Relaxed surfaces of Ru14B9 (P63/mmc)

Miller indices refer to the conventional cell with roughly a = 2.8 Å, c = 72.1 Å. A slab's termination, or an adsorbate's site, needn't be the most stable one. Unless it was free, the lattice is the bulk crystal's, which may come from another functional.

A (0001) slab (18 B and 28 Ru atoms), relaxed in r2SCAN:
46
Lattice="2.8297 0 0 -1.4148 2.4506 0 0 0 84.3484" pbc="T T F"
Ru 0 1.634 7.245
B 1.415 0.817 8.524
Ru 0 1.634 10.033
B 1.415 0.817 11.457
Ru 0 1.634 12.846
Ru 1.415 0.817 14.968
B 0 1.634 16.349
Ru 1.415 0.817 17.794
B 0 1.634 19.252
Ru 1.415 0.817 20.62
Ru 0 1.634 22.753
B 1.415 0.817 24.146
Ru 0 1.634 25.538
Ru 1.415 0.817 27.671
B 0 1.634 29.039
Ru 1.415 0.817 30.497
B 0 1.634 31.942
Ru 1.415 0.817 33.322
Ru 0 1.634 35.456
B 1.415 0.817 36.83
Ru 0 1.634 38.28
B 1.415 0.817 39.731
Ru 0 1.634 41.105
Ru 1.415 0.817 43.244
B 0 1.634 44.617
Ru 1.415 0.817 46.068
B 0 1.634 47.518
Ru 1.415 0.817 48.892
Ru 0 1.634 51.027
B 1.415 0.817 52.406
Ru 0 1.634 53.851
B 1.415 0.817 55.309
Ru 0 1.634 56.677
Ru 1.415 0.817 58.81
B 0 1.634 60.202
Ru 1.415 0.817 61.595
Ru 0 1.634 63.728
B 1.415 0.817 65.096
Ru 0 1.634 66.555
B 1.415 0.817 67.999
Ru 0 1.634 69.38
Ru 1.415 0.817 71.502
B 0 1.634 72.891
Ru 1.415 0.817 74.316
B 0 1.634 75.824
Ru 1.415 0.817 77.103
